Relaxed structures: CdAl4P4Se

In CdAl4P4Se, every Al atom was replaced by Ga or In. Each began in the structure of CdAl4P4Se, and the atoms and the lattice relaxed within its symmetry.

CdAl4P4Se (R3m), relaxed in r2SCAN (our DFT code):
{"group": "R3m", "cell": {"a": 3.923, "c": 49.151}, "sites": [["Al", "3a", 0, 0, 0.1938], ["Al", "3a", 0, 0, 0.3992], ["Al", "3a", 0, 0, 0.5909], ["Al", "3a", 0, 0, 0.7965], ["Cd", "3a", 0, 0, 0], ["P", "3a", 0, 0, 0.0507], ["P", "3a", 0, 0, 0.2423], ["P", "3a", 0, 0, 0.4477], ["P", "3a", 0, 0, 0.845], ["Se", "3a", 0, 0, 0.6396]]}

CdAl4P4Se (R3m), relaxed in optB86b-vdW (VASP):
{"group": "R3m", "cell": {"a": 3.93, "c": 49.276}, "sites": [["Al", "3a", 0, 0, 0.2035], ["Al", "3a", 0, 0, 0.4093], ["Al", "3a", 0, 0, 0.6008], ["Al", "3a", 0, 0, 0.8063], ["Cd", "3a", 0, 0, 0.9998], ["P", "3a", 0, 0, 0.1551], ["P", "3a", 0, 0, 0.5523], ["P", "3a", 0, 0, 0.7578], ["P", "3a", 0, 0, 0.9492], ["Se", "3a", 0, 0, 0.3604]]}

CdAl4P4Se (R3m), relaxed in r2SCAN+D3(BJ)-ATM (our DFT code):
{"group": "R3m", "cell": {"a": 3.909, "c": 48.996}, "sites": [["Al", "3a", 0, 0, 0.1938], ["Al", "3a", 0, 0, 0.3992], ["Al", "3a", 0, 0, 0.5908], ["Al", "3a", 0, 0, 0.7965], ["Cd", "3a", 0, 0, 0.0001], ["P", "3a", 0, 0, 0.0507], ["P", "3a", 0, 0, 0.2423], ["P", "3a", 0, 0, 0.4477], ["P", "3a", 0, 0, 0.845], ["Se", "3a", 0, 0, 0.6396]]}

CdAl4P4Se (R3m), relaxed in vdW-DF-cx (SIESTA):
{"group": "R3m", "cell": {"a": 3.948, "c": 49.421}, "sites": [["Al", "3a", 0, 0, 0.2036], ["Al", "3a", 0, 0, 0.4091], ["Al", "3a", 0, 0, 0.601], ["Al", "3a", 0, 0, 0.8063], ["Cd", "3a", 0, 0, 0.9998], ["P", "3a", 0, 0, 0.1551], ["P", "3a", 0, 0, 0.5524], ["P", "3a", 0, 0, 0.7577], ["P", "3a", 0, 0, 0.9494], ["Se", "3a", 0, 0, 0.3601]]}

CdGa4P4Se (R3m), relaxed in r2SCAN+D3(BJ)-ATM (our DFT code):
{"group": "R3m", "cell": {"a": 3.891, "c": 48.992}, "sites": [["Cd", "3a", 0, 0, 0.0001], ["Ga", "3a", 0, 0, 0.1937], ["Ga", "3a", 0, 0, 0.3996], ["Ga", "3a", 0, 0, 0.5904], ["Ga", "3a", 0, 0, 0.7966], ["P", "3a", 0, 0, 0.0508], ["P", "3a", 0, 0, 0.242], ["P", "3a", 0, 0, 0.4479], ["P", "3a", 0, 0, 0.8449], ["Se", "3a", 0, 0, 0.6396]]}

CdGa4P4Se (R3m), relaxed in vdW-DF-cx (SIESTA):
{"group": "R3m", "cell": {"a": 3.943, "c": 49.564}, "sites": [["Cd", "3a", 0, 0, 0.9998], ["Ga", "3a", 0, 0, 0.2035], ["Ga", "3a", 0, 0, 0.4094], ["Ga", "3a", 0, 0, 0.6007], ["Ga", "3a", 0, 0, 0.8063], ["P", "3a", 0, 0, 0.1551], ["P", "3a", 0, 0, 0.5523], ["P", "3a", 0, 0, 0.7579], ["P", "3a", 0, 0, 0.9494], ["Se", "3a", 0, 0, 0.3599]]}

CdIn4P4Se (R3m), relaxed in optB86b-vdW (VASP):
{"group": "R3m", "cell": {"a": 4.206, "c": 51.941}, "sites": [["Cd", "3a", 0, 0, 0.9989], ["In", "3a", 0, 0, 0.1945], ["In", "3a", 0, 0, 0.3965], ["In", "3a", 0, 0, 0.5932], ["In", "3a", 0, 0, 0.7955], ["P", "3a", 0, 0, 0.0473], ["P", "3a", 0, 0, 0.2442], ["P", "3a", 0, 0, 0.4463], ["P", "3a", 0, 0, 0.8452], ["Se", "3a", 0, 0, 0.6439]]}

CdIn4P4Se (R3m), relaxed in r2SCAN+D3(BJ)-ATM (our DFT code):
{"group": "R3m", "cell": {"a": 4.179, "c": 51.622}, "sites": [["Cd", "3a", 0, 0, 0.9988], ["In", "3a", 0, 0, 0.1945], ["In", "3a", 0, 0, 0.3965], ["In", "3a", 0, 0, 0.5932], ["In", "3a", 0, 0, 0.7955], ["P", "3a", 0, 0, 0.0473], ["P", "3a", 0, 0, 0.2443], ["P", "3a", 0, 0, 0.4463], ["P", "3a", 0, 0, 0.8453], ["Se", "3a", 0, 0, 0.6438]]}

CdIn4P4Se (R3m), relaxed in vdW-DF-cx (SIESTA):
{"group": "R3m", "cell": {"a": 4.218, "c": 52.057}, "sites": [["Cd", "3a", 0, 0, 0.001], ["In", "3a", 0, 0, 0.2046], ["In", "3a", 0, 0, 0.4067], ["In", "3a", 0, 0, 0.6036], ["In", "3a", 0, 0, 0.8055], ["P", "3a", 0, 0, 0.1548], ["P", "3a", 0, 0, 0.5539], ["P", "3a", 0, 0, 0.7557], ["P", "3a", 0, 0, 0.9528], ["Se", "3a", 0, 0, 0.3559]]}

CdGa4P4Se (R3m), held on the lattice of CdAl4P4Se, relaxed in r2SCAN (our DFT code):
{"group": "R3m", "cell": {"a": 3.923, "c": 49.153}, "sites": [["Cd", "3a", 0, 0, 0], ["Ga", "3a", 0, 0, 0.2034], ["Ga", "3a", 0, 0, 0.4096], ["Ga", "3a", 0, 0, 0.6005], ["Ga", "3a", 0, 0, 0.8063], ["P", "3a", 0, 0, 0.1551], ["P", "3a", 0, 0, 0.5521], ["P", "3a", 0, 0, 0.7579], ["P", "3a", 0, 0, 0.9492], ["Se", "3a", 0, 0, 0.3603]]}

CdGa4P4Se (R3m), held on the lattice of CdAl4P4Se, relaxed in PBEsol (our DFT code):
{"group": "R3m", "cell": {"a": 3.916, "c": 48.936}, "sites": [["Cd", "3a", 0, 0, 0.0001], ["Ga", "3a", 0, 0, 0.2035], ["Ga", "3a", 0, 0, 0.4094], ["Ga", "3a", 0, 0, 0.6007], ["Ga", "3a", 0, 0, 0.8063], ["P", "3a", 0, 0, 0.155], ["P", "3a", 0, 0, 0.5522], ["P", "3a", 0, 0, 0.7578], ["P", "3a", 0, 0, 0.9494], ["Se", "3a", 0, 0, 0.3599]]}

CdGa4P4Se (R3m), held on the lattice of CdAl4P4Se, relaxed in r2SCAN+D3(BJ)-ATM (our DFT code):
{"group": "R3m", "cell": {"a": 3.909, "c": 48.996}, "sites": [["Cd", "3a", 0, 0, 0], ["Ga", "3a", 0, 0, 0.2034], ["Ga", "3a", 0, 0, 0.4096], ["Ga", "3a", 0, 0, 0.6005], ["Ga", "3a", 0, 0, 0.8064], ["P", "3a", 0, 0, 0.1551], ["P", "3a", 0, 0, 0.5521], ["P", "3a", 0, 0, 0.7579], ["P", "3a", 0, 0, 0.9492], ["Se", "3a", 0, 0, 0.3603]]}

CdGa4P4Se (R3m), held on the lattice of CdAl4P4Se, relaxed in vdW-DF-cx (SIESTA):
{"group": "R3m", "cell": {"a": 3.948, "c": 49.422}, "sites": [["Cd", "3a", 0, 0, 0.9999], ["Ga", "3a", 0, 0, 0.2036], ["Ga", "3a", 0, 0, 0.4095], ["Ga", "3a", 0, 0, 0.6007], ["Ga", "3a", 0, 0, 0.8064], ["P", "3a", 0, 0, 0.1551], ["P", "3a", 0, 0, 0.5522], ["P", "3a", 0, 0, 0.7578], ["P", "3a", 0, 0, 0.9494], ["Se", "3a", 0, 0, 0.3599]]}
